Relaxed structures from a DFT study of CHCHC adsorbed on Rh(111) precovered with 4.0 C per nm²

They can include metastable forms and reference structures, such as a clean host or a free molecule. Learned potentials proposed many of the starting structures, and made any amorphous part.

A slab (C7H2Rh64), relaxed in rev-vdW-DF2 with the first 32 atoms held:
73
Lattice="10.7803 0 0 -5.3901 9.336 0 0 0 22.5" pbc="T T F"
Rh 0 1.556 6
Rh 2.695 1.556 6
Rh 5.39 1.556 6
Rh 8.085 1.556 6
Rh -1.347 3.89 6
Rh 1.347 3.89 6
Rh 4.043 3.89 6
Rh 6.738 3.89 6
Rh -2.695 6.224 6
Rh 0 6.224 6
Rh 2.695 6.224 6
Rh 5.39 6.224 6
Rh -4.043 8.558 6
Rh -1.348 8.558 6
Rh 1.348 8.558 6
Rh 4.043 8.558 6
Rh 1.347 0.778 8.2
Rh 4.043 0.778 8.2
Rh 6.738 0.778 8.2
Rh 9.433 0.778 8.2
Rh 0 3.112 8.2
Rh 2.695 3.112 8.2
Rh 5.39 3.112 8.2
Rh 8.085 3.112 8.2
Rh -1.347 5.446 8.2
Rh 1.347 5.446 8.2
Rh 4.043 5.446 8.2
Rh 6.738 5.446 8.2
Rh -2.695 7.78 8.2
Rh 0 7.78 8.2
Rh 2.695 7.78 8.2
Rh 5.39 7.78 8.2
Rh 5.397 0.017 10.339
Rh 6.731 2.345 10.346
Rh 4.037 6.998 10.342
Rh 2.696 0.014 10.36
Rh 8.068 0 10.373
Rh -1.339 2.341 10.368
Rh 1.348 2.337 10.407
Rh 4.04 2.341 10.371
Rh -2.688 4.664 10.382
Rh 0.001 4.668 10.361
Rh 2.694 4.665 10.374
Rh 5.385 4.667 10.366
Rh -1.371 6.994 10.379
Rh 1.343 6.998 10.363
Rh 6.731 6.993 10.375
Rh -5.383 9.328 10.381
Rh -0.071 1.515 12.533
Rh 1.288 8.544 12.523
Rh 5.371 1.516 12.592
Rh 8.124 1.536 12.615
Rh -1.408 3.874 12.608
Rh 4.04 3.903 12.633
Rh 6.721 3.955 12.606
Rh 2.62 6.236 12.579
Rh 5.379 6.19 12.62
Rh -0.03 6.294 12.621
Rh -1.307 8.541 12.557
Rh -4.119 8.551 12.629
Rh 4.008 8.626 12.607
Rh -2.743 6.237 12.68
Rh 2.678 1.51 12.828
Rh 1.322 3.874 12.782
C 6.717 2.341 13.604
C 3.951 7.02 13.611
C -0.152 4.745 13.68
C 2.808 3.152 13.783
C -2.604 9.17 13.843
C -3.54 7.015 14.331
C -3.354 8.357 14.747
H 6.646 6.369 14.993
H -3.838 8.767 15.642

A slab (C7H2Rh64), relaxed in rev-vdW-DF2 with the first 32 atoms held:
73
Lattice="10.7803 0 0 -5.3901 9.336 0 0 0 22.5" pbc="T T F"
Rh 0 1.556 6
Rh 2.695 1.556 6
Rh 5.39 1.556 6
Rh 8.085 1.556 6
Rh -1.347 3.89 6
Rh 1.347 3.89 6
Rh 4.043 3.89 6
Rh 6.738 3.89 6
Rh -2.695 6.224 6
Rh 0 6.224 6
Rh 2.695 6.224 6
Rh 5.39 6.224 6
Rh -4.043 8.558 6
Rh -1.348 8.558 6
Rh 1.348 8.558 6
Rh 4.043 8.558 6
Rh 1.347 0.778 8.2
Rh 4.043 0.778 8.2
Rh 6.738 0.778 8.2
Rh 9.433 0.778 8.2
Rh 0 3.112 8.2
Rh 2.695 3.112 8.2
Rh 5.39 3.112 8.2
Rh 8.085 3.112 8.2
Rh -1.347 5.446 8.2
Rh 1.347 5.446 8.2
Rh 4.043 5.446 8.2
Rh 6.738 5.446 8.2
Rh -2.695 7.78 8.2
Rh 0 7.78 8.2
Rh 2.695 7.78 8.2
Rh 5.39 7.78 8.2
Rh 2.696 0.006 10.348
Rh 6.735 2.335 10.347
Rh 0.009 0.002 10.384
Rh 5.399 0.008 10.353
Rh 8.078 -0.001 10.368
Rh -1.346 2.334 10.359
Rh 1.348 2.331 10.352
Rh 4.029 2.335 10.397
Rh -2.683 4.661 10.378
Rh 0.001 4.67 10.38
Rh 2.684 4.666 10.361
Rh 5.385 4.665 10.359
Rh -4.031 6.993 10.384
Rh -1.351 7.007 10.403
Rh 1.326 7.002 10.356
Rh 4.033 7.01 10.364
Rh 4.036 3.939 12.523
Rh 5.344 6.223 12.546
Rh 4.03 8.585 12.537
Rh -0.076 1.542 12.618
Rh 8.119 1.541 12.606
Rh 5.347 1.551 12.608
Rh -1.369 3.875 12.631
Rh 1.377 3.929 12.595
Rh 6.694 3.964 12.594
Rh 2.753 6.208 12.61
Rh -4.142 8.544 12.642
Rh -1.345 8.591 12.554
Rh 1.343 8.612 12.599
Rh 2.708 1.571 12.746
Rh -0.019 6.245 12.767
Rh -2.78 6.268 12.852
C 6.726 2.38 13.599
C 1.208 2.433 13.673
C 1.471 7.084 13.667
C -1.375 5.316 13.767
C -2.596 9.273 13.84
C -3.739 7.231 14.35
C -3.423 8.557 14.754
H 6.346 6.665 14.988
H -3.92 9.047 15.6

A slab (C7H2Rh64), relaxed in rev-vdW-DF2 with the first 32 atoms held:
73
Lattice="10.7803 0 0 -5.3901 9.336 0 0 0 22.5" pbc="T T F"
Rh 0 1.556 6
Rh 2.695 1.556 6
Rh 5.39 1.556 6
Rh 8.085 1.556 6
Rh -1.347 3.89 6
Rh 1.347 3.89 6
Rh 4.043 3.89 6
Rh 6.738 3.89 6
Rh -2.695 6.224 6
Rh 0 6.224 6
Rh 2.695 6.224 6
Rh 5.39 6.224 6
Rh -4.043 8.558 6
Rh -1.348 8.558 6
Rh 1.348 8.558 6
Rh 4.043 8.558 6
Rh 1.347 0.778 8.2
Rh 4.043 0.778 8.2
Rh 6.738 0.778 8.2
Rh 9.433 0.778 8.2
Rh 0 3.112 8.2
Rh 2.695 3.112 8.2
Rh 5.39 3.112 8.2
Rh 8.085 3.112 8.2
Rh -1.347 5.446 8.2
Rh 1.347 5.446 8.2
Rh 4.043 5.446 8.2
Rh 6.738 5.446 8.2
Rh -2.695 7.78 8.2
Rh 0 7.78 8.2
Rh 2.695 7.78 8.2
Rh 5.39 7.78 8.2
Rh 8.075 4.668 10.348
Rh 4.05 7.013 10.341
Rh 5.383 0.007 10.375
Rh 1.341 2.327 10.371
Rh 4.038 2.334 10.37
Rh 6.733 2.336 10.37
Rh 9.428 2.326 10.36
Rh -0.004 4.678 10.387
Rh 2.706 4.673 10.37
Rh 5.375 4.675 10.385
Rh -4.035 6.995 10.384
Rh -1.347 6.984 10.389
Rh 1.358 7.008 10.377
Rh -2.696 9.333 10.357
Rh 2.695 9.328 10.358
Rh 5.386 9.329 10.387
Rh -0.024 1.565 12.519
Rh 5.372 1.579 12.53
Rh 2.689 1.581 12.613
Rh 8.063 1.638 12.59
Rh -1.32 3.847 12.593
Rh 1.298 3.808 12.639
Rh 6.63 3.848 12.631
Rh -2.677 6.233 12.602
Rh 2.679 6.213 12.627
Rh 5.419 6.185 12.582
Rh -4.081 8.532 12.606
Rh -1.301 8.505 12.624
Rh 1.266 8.582 12.618
Rh 4.01 3.846 12.709
Rh 0.023 6.246 12.711
Rh 4.035 8.595 12.723
C 8.062 4.627 13.601
C -2.698 9.308 13.615
C 7.926 0.135 13.661
C 4.132 6.925 13.671
C 1.383 5.445 13.875
C 2.847 3.549 14.321
C 1.741 4.36 14.733
H 3.103 2.72 14.996
H 1.13 4.083 15.601

A slab (C7H2Rh64), relaxed in rev-vdW-DF2 with the first 32 atoms held:
73
Lattice="10.7803 0 0 -5.3901 9.336 0 0 0 22.5" pbc="T T F"
Rh 0 1.556 6
Rh 2.695 1.556 6
Rh 5.39 1.556 6
Rh 8.085 1.556 6
Rh -1.347 3.89 6
Rh 1.347 3.89 6
Rh 4.043 3.89 6
Rh 6.738 3.89 6
Rh -2.695 6.224 6
Rh 0 6.224 6
Rh 2.695 6.224 6
Rh 5.39 6.224 6
Rh -4.043 8.558 6
Rh -1.348 8.558 6
Rh 1.348 8.558 6
Rh 4.043 8.558 6
Rh 1.347 0.778 8.2
Rh 4.043 0.778 8.2
Rh 6.738 0.778 8.2
Rh 9.433 0.778 8.2
Rh 0 3.112 8.2
Rh 2.695 3.112 8.2
Rh 5.39 3.112 8.2
Rh 8.085 3.112 8.2
Rh -1.347 5.446 8.2
Rh 1.347 5.446 8.2
Rh 4.043 5.446 8.2
Rh 6.738 5.446 8.2
Rh -2.695 7.78 8.2
Rh 0 7.78 8.2
Rh 2.695 7.78 8.2
Rh 5.39 7.78 8.2
Rh 5.398 0.016 10.336
Rh 4.04 7.003 10.343
Rh 2.691 0.015 10.36
Rh 8.085 0.018 10.395
Rh 1.342 2.336 10.388
Rh 4.04 2.342 10.377
Rh 6.74 2.344 10.357
Rh 9.427 2.334 10.354
Rh 8.085 4.65 10.385
Rh -0.007 4.663 10.364
Rh 2.698 4.671 10.36
Rh 5.383 4.669 10.365
Rh -1.373 6.999 10.365
Rh 1.341 7.012 10.357
Rh 6.733 6.996 10.383
Rh 5.394 9.324 10.398
Rh 1.298 8.536 12.516
Rh 0.018 1.524 12.595
Rh 5.347 1.499 12.579
Rh -1.329 3.988 12.611
Rh 6.713 3.971 12.597
Rh -0.019 6.227 12.559
Rh 2.59 6.222 12.584
Rh 5.389 6.194 12.611
Rh -4.078 8.537 12.639
Rh -1.281 8.504 12.559
Rh 4.014 8.591 12.598
Rh 8.066 1.551 12.729
Rh 1.316 3.928 12.66
Rh 4.04 3.896 12.654
Rh -2.695 6.227 12.705
Rh 2.693 1.522 12.814
C -1.226 2.409 13.644
C 6.558 2.413 13.634
C 3.952 6.997 13.601
C 2.682 3.22 13.743
C -2.56 9.194 13.837
C -3.469 7.031 14.356
C -3.294 8.379 14.754
H 6.709 6.395 15.02
H -3.782 8.798 15.643

A slab (C4Rh64), relaxed in rev-vdW-DF2 with the first 32 atoms held:
68
Lattice="10.7803 0 0 -5.3901 9.336 0 0 0 22.5" pbc="T T F"
Rh 0 1.556 6
Rh 2.695 1.556 6
Rh 5.39 1.556 6
Rh 8.085 1.556 6
Rh -1.347 3.89 6
Rh 1.347 3.89 6
Rh 4.043 3.89 6
Rh 6.738 3.89 6
Rh -2.695 6.224 6
Rh 0 6.224 6
Rh 2.695 6.224 6
Rh 5.39 6.224 6
Rh -4.043 8.558 6
Rh -1.348 8.558 6
Rh 1.348 8.558 6
Rh 4.043 8.558 6
Rh 1.347 0.778 8.2
Rh 4.043 0.778 8.2
Rh 6.738 0.778 8.2
Rh 9.433 0.778 8.2
Rh 0 3.112 8.2
Rh 2.695 3.112 8.2
Rh 5.39 3.112 8.2
Rh 8.085 3.112 8.2
Rh -1.347 5.446 8.2
Rh 1.347 5.446 8.2
Rh 4.043 5.446 8.2
Rh 6.738 5.446 8.2
Rh -2.695 7.78 8.2
Rh 0 7.78 8.2
Rh 2.695 7.78 8.2
Rh 5.39 7.78 8.2
Rh 4.034 6.997 10.349
Rh 2.69 0.01 10.36
Rh 5.396 0.006 10.361
Rh 8.074 -0.001 10.378
Rh -1.342 2.342 10.373
Rh 1.343 2.348 10.38
Rh 4.047 2.344 10.361
Rh 6.732 2.342 10.353
Rh -2.689 4.661 10.379
Rh 0.004 4.666 10.361
Rh 2.696 4.67 10.385
Rh 5.383 4.663 10.375
Rh -1.355 6.993 10.368
Rh 1.35 6.995 10.368
Rh 6.729 6.995 10.361
Rh 5.386 9.332 10.358
Rh -0.027 1.496 12.532
Rh -2.741 6.269 12.541
Rh -4.02 8.579 12.52
Rh -1.37 8.567 12.541
Rh 1.289 8.556 12.521
Rh 5.342 1.505 12.6
Rh 8.134 1.533 12.615
Rh -1.394 3.877 12.606
Rh 6.731 3.956 12.613
Rh 5.44 6.207 12.61
Rh -0.037 6.319 12.611
Rh 2.642 6.251 12.597
Rh 4.048 8.626 12.602
Rh 2.668 1.482 12.663
Rh 4.049 3.909 12.659
Rh 1.341 3.882 12.764
C 6.718 2.322 13.589
C 4.031 7.016 13.594
C 2.802 3.027 13.723
C -0.122 4.757 13.652
